Relaxed surfaces of Ca2HfO4 (Pbca)

Miller indices refer to the conventional cell with roughly a = 5.5 Å, b = 5.8 Å, c = 12.0 Å. A slab's termination, or an adsorbate's site, needn't be the most stable one. Unless it was free, the lattice is the bulk crystal's, which may come from another functional.

A (001) slab with F added as an adsorbate (8 Ca, 1 F, 4 Hf and 16 O atoms, net moment 1 μB), relaxed in r2SCAN with the first 18 atoms held:
29
Lattice="5.6391 0 0 0 5.7658 0 0 0 24.9172" pbc="T T F"
O 0.533 2.593 6.283
O 2.287 5.476 6.283
Ca 0.172 0.352 6.457
Ca 2.647 3.235 6.457
O 3.884 1.781 7.837
O 4.575 4.664 7.837
Hf 2.836 0.012 8.223
Hf 5.622 2.894 8.223
O 1.076 1.105 8.607
O 1.744 3.988 8.607
Ca 2.883 2.564 10.085
Ca 5.576 5.447 10.085
O 3.351 0.241 10.231
O 5.107 3.124 10.231
O 0.532 0.241 12.186
O 2.288 3.124 12.186
Ca 0.064 2.564 12.332
Ca 2.756 5.447 12.332
O 3.968 1.189 13.656
O 4.493 4.078 13.727
Hf 5.615 5.757 14.107
Hf 2.832 2.888 14.209
O 1.101 1.708 14.584
O 1.668 4.625 14.673
O 3.48 2.527 16.064
O 4.789 5.274 16.078
Ca 2.598 0.481 16.233
Ca 5.632 2.984 16.213
F 0.918 1.342 17.388

A (001) slab (8 Ca, 4 Hf and 16 O atoms), relaxed in r2SCAN with the first 18 atoms held:
28
Lattice="5.6391 0 0 0 5.7658 0 0 0 24.9172" pbc="T T F"
O 0.533 2.593 6.283
O 2.287 5.476 6.283
Ca 0.172 0.352 6.457
Ca 2.647 3.235 6.457
O 3.884 1.781 7.837
O 4.575 4.664 7.837
Hf 2.836 0.012 8.223
Hf 5.622 2.894 8.223
O 1.076 1.105 8.607
O 1.744 3.988 8.607
Ca 2.883 2.564 10.085
Ca 5.576 5.447 10.085
O 3.351 0.241 10.231
O 5.107 3.124 10.231
O 0.532 0.241 12.186
O 2.288 3.124 12.186
Ca 0.064 2.564 12.332
Ca 2.756 5.447 12.332
O 3.898 1.107 13.812
O 4.564 3.987 13.809
Hf 0.016 0.011 14.193
Hf 2.801 2.895 14.194
O 1.064 1.783 14.58
O 1.759 4.667 14.581
Ca 2.993 0.354 15.961
Ca 5.463 3.234 15.961
O 3.351 2.594 16.135
O 5.106 5.475 16.132
